Relaxed structures: Cmm2 V2MoO8(010) on P42/mnm TiO2(110)

4 cells of V2MoO8(010) on 3 of TiO2(110), with [100] along [1-11]; the film is strained by +1.1% and −2.6% in the plane and +0.8% along its normal. The learned potential PET-MAD placed the film on the substrate, for up to three pairs of terminations. DFT then relaxed up to 6 Å on each side of the interface, with the rest of the substrate held and the rest of the film rigid, and the same atoms of each slab alone.

The interface (12 Mo, 168 O, 36 Ti and 24 V atoms), relaxed in r2SCAN+rVV10:
240
Lattice="2.9574 6.4877 0 -5.9148 6.4877 0 0 0 60.48" pbc="T T F"
O -5.905 6.484 6.58
O -2.947 6.484 6.58
O 0.01 6.484 6.58
Ti -4.418 6.491 7.642
Ti -1.461 6.491 7.642
Ti 1.497 6.491 7.642
O -1.474 2.026 7.708
O -1.473 4.46 7.714
O 1.485 4.46 7.714
O -4.431 8.514 7.708
O -1.474 8.514 7.708
O -1.473 10.948 7.714
Ti -2.954 3.245 8.036
Ti 0.004 3.245 8.036
Ti -2.954 9.732 8.036
O 0 0.003 9.119
O -2.957 6.491 9.119
O 0 6.491 9.119
O 0 3.242 9.833
O -2.957 9.73 9.833
O 0 9.73 9.833
Ti -5.903 6.487 10.971
Ti -2.946 6.487 10.971
Ti 0.012 6.487 10.971
O -4.437 5.187 11.079
O -1.48 5.187 11.079
O 1.478 5.187 11.079
O -4.437 7.786 11.08
O -1.479 7.786 11.08
O 1.478 7.786 11.08
Ti -1.479 3.243 11.191
Ti 1.478 3.243 11.191
Ti -1.479 9.731 11.191
O -2.957 3.244 12.367
O 0 3.244 12.367
O -2.957 9.732 12.367
O 0 0 13.071
O -2.957 6.488 13.071
O 0 6.488 13.071
O -1.479 1.974 14.341
Ti -2.957 3.244 14.341
Ti 0 3.244 14.341
O -1.479 4.514 14.341
O 1.479 4.514 14.341
Ti -4.436 6.488 14.341
Ti -1.479 6.488 14.341
Ti 1.479 6.488 14.341
O -4.436 8.462 14.341
O -1.479 8.462 14.341
Ti -2.957 9.732 14.341
O -1.479 11.001 14.341
O 0 0 15.611
O -2.957 6.488 15.611
O 0 6.488 15.611
O -2.957 3.244 16.315
O 0 3.244 16.315
O -2.957 9.732 16.315
Ti 0 0 17.585
Ti -1.479 3.244 17.585
Ti 1.479 3.244 17.585
O -4.436 5.218 17.585
O -1.479 5.218 17.585
O 1.479 5.218 17.585
Ti -2.957 6.488 17.585
Ti 0 6.488 17.585
O -4.436 7.758 17.585
O -1.479 7.758 17.585
O 1.479 7.758 17.585
Ti -1.479 9.732 17.585
O -2.957 3.244 18.855
O 0 3.244 18.855
O -2.957 9.732 18.855
O 0 0 19.559
O -2.957 6.488 19.559
O 0 6.488 19.559
O -1.479 1.978 20.804
Ti -0.008 3.224 20.85
O -1.477 4.515 20.844
O 1.479 4.516 20.834
Ti -4.415 6.504 20.789
Ti 1.46 6.469 20.803
O -4.439 8.46 20.807
O -1.481 8.462 20.816
Ti -2.946 9.739 20.816
Ti 0.001 9.723 20.818
O -1.484 11.001 20.837
Ti -1.471 6.482 20.883
O -0.013 0.04 22.082
O -2.964 6.497 22.097
O 0.012 6.508 22.117
O 0.001 3.197 22.812
O -2.979 9.677 22.782
O 0.009 9.672 22.78
O -4.489 5.185 23.968
O -1.462 5.215 24.042
O 1.495 5.193 23.979
Ti -4.399 9.723 23.984
Ti -2.938 12.948 23.968
Ti -1.566 3.188 24.087
Ti -0.014 6.396 24.136
Ti -2.944 6.511 24.103
O -4.467 7.739 24.108
O -1.461 7.709 24.136
Ti -1.446 9.751 24.126
O 1.488 7.756 24.187
O -2.979 3.348 25.254
O -2.982 9.639 25.336
O 0.019 3.44 25.404
O -3.147 6.235 25.955
O 0.272 6.205 26.14
O -3.009 12.761 26.065
O -1.445 8.027 26.843
V 1.63 6.686 27.019
V -0.002 3.077 27.146
O -1.312 1.951 27.226
O -4.518 8.666 27.16
V -2.554 9.079 27.166
V -3.21 5.134 27.26
O -1.784 4.391 27.372
O -1.711 10.578 27.411
O 0.379 4.062 28.566
O -3.454 6.01 28.747
O 1.912 6.37 28.73
O -2.705 8.647 28.963
O -0.561 2.25 30.18
O -0.171 8.365 30.242
O -1.566 10.641 30.3
Mo 0.374 4.007 30.517
O -1.83 4.387 30.456
Mo 2.022 7.057 30.533
Mo -1.775 8.871 30.509
Mo -3.137 5.485 30.574
O 0.471 5.778 30.598
O -3.97 9.901 30.717
O -5.273 6.508 30.78
O -2.264 6.971 30.797
O 0.04 3.882 32.377
O -3.657 5.504 32.377
O 1.519 7.126 32.377
O -2.178 8.748 32.377
V 0.383 3.7 34.102
O -1.81 4.833 34.097
V -3.314 5.322 34.102
O -5.507 6.455 34.097
V 1.861 6.944 34.102
O -0.332 8.077 34.097
V -1.835 8.566 34.102
O -4.029 9.699 34.097
O -0.667 2.272 34.544
O 0.811 5.516 34.544
O -2.885 7.138 34.544
O -1.407 10.381 34.544
O 0.075 3.892 36.117
O -3.622 5.514 36.117
O 1.553 7.136 36.117
O -2.144 8.758 36.117
V -0.355 2.079 36.558
O -2.55 3.206 36.56
V 1.124 5.322 36.558
O -1.071 6.45 36.56
V -2.573 6.944 36.558
O -4.768 8.072 36.56
V -1.094 10.188 36.558
O -3.289 11.316 36.56
O -0.698 2.26 38.283
O 0.781 5.504 38.283
O -2.916 7.126 38.283
O -1.438 10.37 38.283
Mo -0.433 2.113 40.167
O -2.555 3.126 40.167
O -0.119 3.956 40.166
Mo 1.046 5.357 40.167
O -3.816 5.577 40.166
O -1.076 6.369 40.167
Mo -2.651 6.979 40.167
O 1.359 7.199 40.166
O -4.773 7.991 40.167
O -2.337 8.821 40.166
Mo -1.172 10.222 40.167
O -3.295 11.235 40.167
O -0.699 2.26 42.049
O 0.78 5.504 42.049
O -2.917 7.126 42.049
O -1.438 10.37 42.049
V -0.356 2.078 43.774
O -2.55 3.211 43.769
V 1.122 5.322 43.774
O -1.071 6.455 43.769
V -2.575 6.944 43.774
O -4.768 8.077 43.769
V -1.096 10.188 43.774
O -3.289 11.321 43.769
O 0.072 3.894 44.216
O -3.625 5.516 44.216
O 1.551 7.138 44.216
O -2.146 8.759 44.216
O -0.665 2.27 45.789
O 0.814 5.514 45.789
O -2.883 7.136 45.789
O -1.404 10.38 45.789
V 0.384 3.701 46.23
O -1.81 4.828 46.232
V -3.312 5.322 46.23
O -5.507 6.45 46.232
V 1.863 6.944 46.23
O -0.332 8.072 46.232
V -1.834 8.566 46.23
O -4.028 9.694 46.232
O 0.041 3.882 47.955
O -3.656 5.504 47.955
O 1.52 7.126 47.955
O -2.177 8.748 47.955
O -0.875 2.366 49.835
Mo 0.313 3.806 49.837
O -1.838 4.743 49.835
Mo -3.384 5.428 49.837
O 0.603 5.61 49.835
O -5.535 6.365 49.835
Mo 1.792 7.05 49.837
O -3.093 7.232 49.835
O -0.36 7.987 49.835
Mo -1.905 8.671 49.837
O -4.056 9.609 49.835
O -1.615 10.476 49.835
O 0.038 3.886 51.722
O -3.658 5.508 51.722
O 1.517 7.13 51.722
O -2.18 8.752 51.722
V 0.219 3.776 53.451
V -3.478 5.398 53.451
V 1.697 7.02 53.451
V -2 8.642 53.451
O -2.006 4.804 53.641
O -5.703 6.426 53.641
O -0.527 8.048 53.641
O -4.224 9.67 53.641
O -0.808 2.374 53.896
O 0.67 5.618 53.896
O -3.026 7.24 53.896
O -1.548 10.484 53.896

The strained slab of Cmm2 V2MoO8(010) alone (12 Mo, 96 O and 24 V atoms), relaxed in r2SCAN+rVV10:
132
Lattice="2.9574 6.4877 0 -5.9148 6.4877 0 0 0 43.2" pbc="T T F"
O -2.013 8.626 7.551
O 0.71 4.238 7.812
O -3.007 6.304 8.216
O -1.064 2.262 8.343
O -0.008 6.803 8.423
O -3.09 12.506 8.425
V -2.587 7.914 8.815
V 0.34 3.186 8.914
V 1.488 7.114 8.869
V -4.411 5.552 9.023
O -1.262 10.479 8.993
O -4.233 8.548 9.087
O 0.078 3.955 10.497
O -1.936 8.3 10.539
O 1.522 7.133 10.599
O -4.071 6.002 10.652
O -1.94 4.878 12.237
O -1.579 10.485 12.218
O -0.801 2.412 12.413
Mo 0.326 3.938 12.396
Mo -1.831 8.715 12.353
O -4.022 9.789 12.368
Mo -3.468 5.591 12.459
O 0.496 5.719 12.457
Mo 1.773 7.146 12.487
O -5.607 6.342 12.579
O -3.158 7.348 12.58
O -0.265 8.112 12.582
O 0.006 3.897 14.304
O -3.691 5.519 14.304
O 1.485 7.141 14.304
O -2.212 8.763 14.304
V 0.349 3.715 16.029
O -1.844 4.848 16.023
V -3.348 5.337 16.029
O -5.541 6.47 16.023
V 1.828 6.959 16.029
O -0.366 8.092 16.023
V -1.869 8.581 16.029
O -4.062 9.714 16.023
O -0.701 2.287 16.471
O 0.778 5.531 16.471
O -2.919 7.153 16.471
O -1.441 10.396 16.471
O 0.041 3.908 18.044
O -3.656 5.529 18.044
O 1.519 7.151 18.044
O -2.178 8.773 18.044
V -0.389 2.094 18.485
O -2.584 3.221 18.487
V 1.09 5.338 18.485
O -1.105 6.465 18.487
V -2.607 6.959 18.485
O -4.802 8.087 18.487
V -1.128 10.203 18.485
O -3.323 11.331 18.487
O -0.732 2.275 20.209
O 0.747 5.519 20.209
O -2.95 7.141 20.209
O -1.471 10.385 20.209
Mo -0.467 2.128 22.093
O -2.589 3.141 22.094
O -0.153 3.971 22.092
Mo 1.012 5.372 22.093
O -3.85 5.593 22.092
O -1.11 6.385 22.094
Mo -2.685 6.994 22.093
O 1.326 7.215 22.092
O -4.807 8.006 22.094
O -2.371 8.836 22.092
Mo -1.206 10.238 22.093
O -3.328 11.25 22.094
O -0.733 2.275 23.976
O 0.746 5.519 23.976
O -2.951 7.141 23.976
O -1.472 10.385 23.976
V -0.39 2.093 25.701
O -2.584 3.226 25.695
V 1.088 5.337 25.701
O -1.105 6.47 25.695
V -2.608 6.959 25.701
O -4.802 8.092 25.695
V -1.13 10.203 25.701
O -3.323 11.336 25.695
O 0.038 3.909 26.143
O -3.659 5.531 26.143
O 1.517 7.153 26.143
O -2.18 8.774 26.143
O -0.699 2.285 27.715
O 0.78 5.529 27.715
O -2.917 7.151 27.715
O -1.438 10.395 27.715
V 0.35 3.716 28.157
O -1.844 4.843 28.159
V -3.346 5.338 28.157
O -5.541 6.465 28.159
V 1.829 6.959 28.157
O -0.366 8.087 28.159
V -1.868 8.581 28.157
O -4.062 9.709 28.159
O 0.007 3.897 29.881
O -3.69 5.519 29.881
O 1.486 7.141 29.881
O -2.211 8.763 29.881
O -0.909 2.381 31.761
Mo 0.279 3.821 31.764
O -1.872 4.758 31.761
Mo -3.417 5.443 31.764
O 0.57 5.625 31.761
O -5.569 6.38 31.761
Mo 1.758 7.065 31.764
O -3.127 7.247 31.761
O -0.393 8.002 31.761
Mo -1.939 8.687 31.764
O -4.09 9.624 31.761
O -1.649 10.491 31.761
O 0.004 3.901 33.649
O -3.692 5.523 33.649
O 1.483 7.145 33.649
O -2.213 8.767 33.649
V 0.185 3.791 35.378
V -3.512 5.413 35.378
V 1.663 7.035 35.378
V -2.034 8.657 35.378
O -2.04 4.819 35.568
O -5.737 6.441 35.568
O -0.561 8.063 35.568
O -4.258 9.685 35.568
O -0.842 2.389 35.822
O 0.636 5.633 35.822
O -3.06 7.255 35.822
O -1.582 10.499 35.822
